Relaxed structures: GaSb/Cd0.9375Mg0.0625S0.4375Se0.5625 on GaSb(110)

Each layer is strained to the substrate's lattice, and an alloy is one quasirandom cell.

Bulk Cd0.9375Mg0.0625S0.4375Se0.5625, strained in its (110) plane (15 Cd, 1 Mg, 7 S and 9 Se atoms), relaxed in r2SCAN+rVV10:
32
Lattice="8.6394 0 0 0 12.218 0 0 0 8.3036" pbc="T T T"
S 2.126 4.595 1.05
Se 6.503 4.601 1.043
Cd 8.631 12.175 1.044
Cd 4.249 6.034 1.057
Cd 0.059 6.112 1.102
S 2.13 10.735 1.054
S 6.518 10.685 1.114
Cd 4.337 12.053 1.056
Mg 6.563 9.143 3.048
S 0.02 1.505 3.093
Se 4.301 1.524 3.092
Cd 6.543 2.945 3.108
Cd 2.095 3.01 3.055
S 8.61 7.743 3.085
Se 4.351 7.751 3.087
Cd 2.099 9.195 3.108
Cd 8.633 6.184 5.117
Se 6.515 10.691 5.127
Cd 0.051 0.03 5.189
Se 2.128 4.598 5.181
Se 6.507 4.59 5.183
Cd 4.321 6.105 5.168
S 2.123 10.729 5.169
Cd 4.268 12.123 5.179
S 0.019 1.497 7.291
Se 4.303 1.505 7.292
Cd 2.094 3.021 7.328
Cd 6.545 2.952 7.27
Se 0.02 7.699 7.285
Se 4.296 7.698 7.287
Cd 6.482 9.209 7.328
Cd 2.152 9.269 7.265

A superlattice of the two layers (30 Cd, 32 Ga, 2 Mg, 14 S, 32 Sb and 18 Se atoms), relaxed in r2SCAN:
128
Lattice="8.6394 0 0 0 12.218 0 0 0 33.8862" pbc="T T T"
Ga 4.318 0.147 1.142
Ga 0.002 0.171 1.068
Sb 2.154 4.733 1.117
Sb 6.484 4.738 1.117
Ga 0.003 6.244 1.131
Ga 4.316 6.237 1.119
Sb 2.156 10.874 1.112
Sb 6.483 10.875 1.111
Sb 4.321 1.76 3.243
Sb 8.637 1.753 3.212
Sb 4.321 7.86 3.221
Sb 8.637 7.857 3.235
Ga 2.155 3.281 3.304
Ga 6.483 3.288 3.303
Ga 2.154 9.388 3.281
Ga 6.484 9.395 3.285
Ga 0 0.209 5.373
Ga 4.32 0.212 5.393
Ga 0 6.324 5.399
Ga 4.32 6.33 5.389
Sb 2.161 10.902 5.442
Sb 6.479 10.902 5.45
Sb 2.161 4.8 5.456
Sb 6.479 4.801 5.456
Sb 0.001 1.735 7.547
Sb 4.319 1.736 7.559
Ga 2.16 3.264 7.61
Ga 6.48 3.261 7.603
Sb 0.001 7.852 7.562
Sb 4.319 7.852 7.558
Ga 2.16 9.379 7.604
Ga 6.48 9.377 7.611
Ga 0.001 0.212 9.711
Ga 4.32 0.207 9.713
Ga 0.001 6.32 9.714
Ga 4.32 6.317 9.709
Sb 2.159 4.792 9.77
Sb 6.482 4.793 9.756
Sb 2.159 10.901 9.766
Sb 6.482 10.901 9.774
Sb 4.323 1.744 11.861
Sb 8.638 1.741 11.87
Ga 2.161 3.265 11.94
Ga 6.481 3.271 11.922
Sb 0 7.845 11.873
Sb 4.322 7.847 11.865
Ga 2.16 9.37 11.933
Ga 6.481 9.376 11.949
Ga 0.004 0.22 14.023
Ga 4.318 0.233 14.014
Ga 0.004 6.325 14.026
Ga 4.318 6.34 14.025
Sb 2.165 4.794 14.111
Sb 6.477 4.801 14.086
Sb 2.165 10.913 14.092
Sb 6.477 10.911 14.118
Sb 0.004 1.67 16.214
Sb 4.314 1.673 16.207
Ga 2.154 3.203 16.248
Ga 6.483 3.171 16.18
Sb 0.014 7.808 16.194
Sb 4.312 7.81 16.202
Ga 2.158 9.332 16.229
Ga 6.488 9.306 16.25
Cd 4.34 11.953 18.201
S 2.138 4.424 18.271
Se 6.495 4.445 18.297
Cd 0.063 6.012 18.292
Cd 4.248 5.952 18.256
S 2.143 10.527 18.263
S 6.504 10.473 18.308
Cd 8.629 12.026 18.276
Cd 6.544 2.701 20.329
Cd 2.1 2.774 20.269
Mg 6.556 8.927 20.276
S 0.025 1.277 20.398
Se 4.3 1.288 20.364
Se 4.356 7.547 20.397
S 8.601 7.541 20.378
Cd 2.1 8.972 20.352
Se 6.516 10.478 22.347
Se 2.127 4.376 22.394
Se 6.508 4.362 22.402
Cd 8.629 5.965 22.396
S 2.124 10.511 22.411
Cd 4.323 5.878 22.456
Cd 4.268 11.907 22.463
Cd 0.052 12.029 22.494
Cd 6.541 2.744 24.507
Cd 2.156 9.047 24.505
Cd 6.481 8.992 24.546
S 0.016 1.288 24.579
Se 4.301 1.29 24.57
Cd 2.094 2.813 24.552
Se 0.019 7.478 24.56
Se 4.298 7.473 24.569
S 2.126 4.381 26.586
Se 6.5 4.379 26.597
S 2.131 10.516 26.597
S 6.514 10.466 26.641
Cd 4.335 11.846 26.648
Cd 8.631 11.956 26.632
Cd 4.25 5.823 26.656
Cd 0.055 5.895 26.687
Cd 2.094 2.783 28.577
Mg 6.558 8.932 28.563
Cd 2.097 8.977 28.644
S 0.022 1.277 28.687
Se 4.298 1.296 28.702
Cd 6.544 2.715 28.654
Se 4.355 7.535 28.692
S 8.6 7.531 28.67
Se 6.518 10.477 30.624
Se 2.119 4.387 30.686
Se 6.513 4.367 30.723
Cd 8.626 5.966 30.704
S 2.121 10.511 30.703
Cd 4.324 5.859 30.761
Cd 4.27 11.89 30.8
Cd 0.048 12.021 30.796
S 0.008 1.343 32.894
Se 4.312 1.372 32.879
Cd 2.089 2.914 32.915
Cd 6.552 2.891 32.941
Se 0.009 7.514 32.886
Se 4.308 7.503 32.878
Cd 2.159 9.125 32.86
Cd 6.478 9.087 32.891
